Relaxed structures: F-43m InSb(110) on Fm-3m BaO(100)

3 cells of InSb(110) on 6 of BaO(100), with [1-1-2] along [011]; the film is strained by +3.5% and −2.4% in the plane and −0.1% along its normal. The learned potential PET-MAD placed the film on the substrate, for up to three pairs of terminations. DFT then relaxed up to 6 Å on each side of the interface, with the rest of the substrate held and the rest of the film rigid, and the same atoms of each slab alone.

The interface (42 Ba, 30 In, 42 O and 30 Sb atoms), relaxed in r2SCAN+rVV10:
144
Lattice="7.8013 0 0 0 11.702 0 0 0 53.76" pbc="T T F"
Ba -0.001 3.9 6.619
Ba 3.9 3.9 6.619
Ba -0.001 7.8 6.619
Ba 3.9 7.8 6.619
Ba -0.001 11.701 6.619
Ba 3.9 11.701 6.619
O 1.946 1.942 6.757
O 5.846 1.942 6.757
O 1.946 5.843 6.757
O 5.846 5.843 6.757
O 1.946 9.743 6.757
O 5.846 9.743 6.757
O 3.893 0.004 9.291
O 7.794 0.004 9.291
Ba 1.953 1.954 9.349
Ba 5.854 1.954 9.349
O 3.893 3.905 9.291
O 7.794 3.905 9.291
Ba 1.953 5.855 9.349
Ba 5.854 5.855 9.349
O 3.893 7.806 9.291
O 7.794 7.806 9.291
Ba 1.953 9.755 9.349
Ba 5.854 9.755 9.349
Ba 0 0 12.129
Ba 3.901 0 12.129
O 1.95 1.95 12.129
O 5.851 1.95 12.129
Ba 0 3.901 12.129
Ba 3.901 3.901 12.129
O 1.95 5.851 12.129
O 5.851 5.851 12.129
Ba 0 7.801 12.129
Ba 3.901 7.801 12.129
O 1.95 9.752 12.129
O 5.851 9.752 12.129
O 0 0 14.887
O 3.901 0 14.887
Ba 1.95 1.95 14.887
Ba 5.851 1.95 14.887
O 0 3.901 14.887
O 3.901 3.901 14.887
Ba 1.95 5.851 14.887
Ba 5.851 5.851 14.887
O 0 7.801 14.887
O 3.901 7.801 14.887
Ba 1.95 9.752 14.887
Ba 5.851 9.752 14.887
Ba 0 0 17.645
Ba 3.901 0 17.645
O 1.95 1.95 17.645
O 5.851 1.95 17.645
Ba 0 3.901 17.645
Ba 3.901 3.901 17.645
O 1.95 5.851 17.645
O 5.851 5.851 17.645
Ba 0 7.801 17.645
Ba 3.901 7.801 17.645
O 1.95 9.752 17.645
O 5.851 9.752 17.645
Ba 1.99 1.945 20.424
Ba 5.854 1.972 20.41
O 0.176 3.924 20.352
Ba 1.973 5.856 20.357
Ba 5.968 5.865 20.384
Ba 1.903 9.811 20.439
Ba 5.773 9.756 20.35
O 7.646 11.628 20.391
O 3.996 11.685 20.394
O 3.912 7.772 20.46
O 3.866 3.974 20.553
O 0.02 7.84 20.554
O 6.252 5.661 22.818
O 1.627 1.633 22.879
O 2.057 9.569 22.925
O 5.993 2.113 23.018
Ba 7.474 0.027 23.072
Ba 4.334 3.994 23.19
Ba 3.89 7.872 23.162
Ba 0.213 3.789 23.373
Ba 0.085 7.708 23.394
Ba 3.444 0.007 23.615
O 5.49 9.814 23.912
O 2.089 5.999 24.026
In 2.755 5.689 26.036
Sb 5.536 6.576 26.033
In 5.766 9.467 26.008
Sb 2.88 2.77 26.135
Sb 0.62 10.526 26.179
In 0.512 1.525 26.883
Sb 4.283 10.596 28.313
In 6.666 5.836 28.446
Sb 1.54 6.73 28.407
In 4.062 1.751 28.49
Sb 6.62 2.944 28.55
In 1.656 9.576 28.593
In 0.22 1.841 30.774
Sb 2.841 2.87 30.773
In 2.821 5.742 30.774
Sb 5.441 6.77 30.773
In 5.421 9.642 30.774
Sb 0.24 10.671 30.773
In 4.121 1.841 33.079
Sb 6.741 2.87 33.078
In 6.721 5.742 33.079
Sb 1.54 6.77 33.078
In 1.52 9.642 33.079
Sb 4.141 10.671 33.078
In 0.22 1.841 35.384
Sb 2.841 2.87 35.383
In 2.821 5.742 35.384
Sb 5.441 6.77 35.383
In 5.421 9.642 35.384
Sb 0.24 10.671 35.383
In 4.121 1.841 37.689
Sb 6.741 2.87 37.689
In 6.721 5.742 37.689
Sb 1.54 6.77 37.689
In 1.52 9.642 37.689
Sb 4.141 10.671 37.689
In 0.22 1.841 39.994
Sb 2.841 2.87 39.994
In 2.821 5.742 39.994
Sb 5.441 6.77 39.994
In 5.421 9.642 39.994
Sb 0.24 10.671 39.994
In 4.121 1.841 42.299
Sb 6.741 2.87 42.299
In 6.721 5.742 42.299
Sb 1.54 6.77 42.299
In 1.52 9.642 42.299
Sb 4.141 10.671 42.299
Sb 2.806 2.899 44.574
Sb 5.407 6.8 44.574
Sb 0.206 10.7 44.574
In 0.181 1.874 44.659
In 2.781 5.774 44.659
In 5.382 9.675 44.659
In 4.502 1.552 46.345
In 7.102 5.453 46.345
In 1.901 9.353 46.345
Sb 6.913 2.753 47.157
Sb 1.712 6.654 47.157
Sb 4.312 10.554 47.157

The strained slab of F-43m InSb(110) alone (30 In and 30 Sb atoms), relaxed in r2SCAN+rVV10:
60
Lattice="7.8013 0 0 0 11.702 0 0 0 34.56" pbc="T T F"
Sb 3.043 2.748 6.648
Sb 5.643 6.649 6.647
Sb 0.443 10.549 6.647
In 0.624 1.558 7.459
In 3.224 5.46 7.458
In 5.825 9.36 7.458
In 4.093 1.872 9.144
In 6.693 5.773 9.143
In 1.492 9.673 9.143
Sb 6.726 2.896 9.245
Sb 1.525 6.796 9.245
Sb 4.125 10.697 9.245
In 0.244 1.835 11.517
Sb 2.865 2.864 11.517
In 2.845 5.736 11.517
Sb 5.465 6.765 11.517
In 5.445 9.637 11.517
Sb 0.264 10.665 11.517
In 4.145 1.835 13.822
Sb 6.766 2.864 13.822
In 6.746 5.736 13.822
Sb 1.565 6.765 13.822
In 1.545 9.637 13.822
Sb 4.165 10.665 13.822
In 0.244 1.835 16.127
Sb 2.865 2.864 16.127
In 2.845 5.736 16.127
Sb 5.465 6.765 16.127
In 5.445 9.637 16.127
Sb 0.264 10.665 16.127
In 4.145 1.835 18.433
Sb 6.766 2.864 18.432
In 6.746 5.736 18.433
Sb 1.565 6.765 18.432
In 1.545 9.637 18.433
Sb 4.165 10.665 18.432
In 0.244 1.835 20.738
Sb 2.865 2.864 20.737
In 2.845 5.736 20.738
Sb 5.465 6.765 20.737
In 5.445 9.637 20.738
Sb 0.264 10.665 20.737
In 4.145 1.835 23.043
Sb 6.766 2.864 23.042
In 6.746 5.736 23.043
Sb 1.565 6.765 23.042
In 1.545 9.637 23.043
Sb 4.165 10.665 23.042
Sb 2.83 2.893 25.317
Sb 5.431 6.794 25.317
Sb 0.23 10.695 25.317
In 0.205 1.868 25.403
In 2.806 5.769 25.403
In 5.406 9.669 25.403
In 4.526 1.546 27.089
In 7.126 5.447 27.089
In 1.925 9.348 27.089
Sb 6.937 2.748 27.9
Sb 1.736 6.648 27.9
Sb 4.336 10.549 27.9
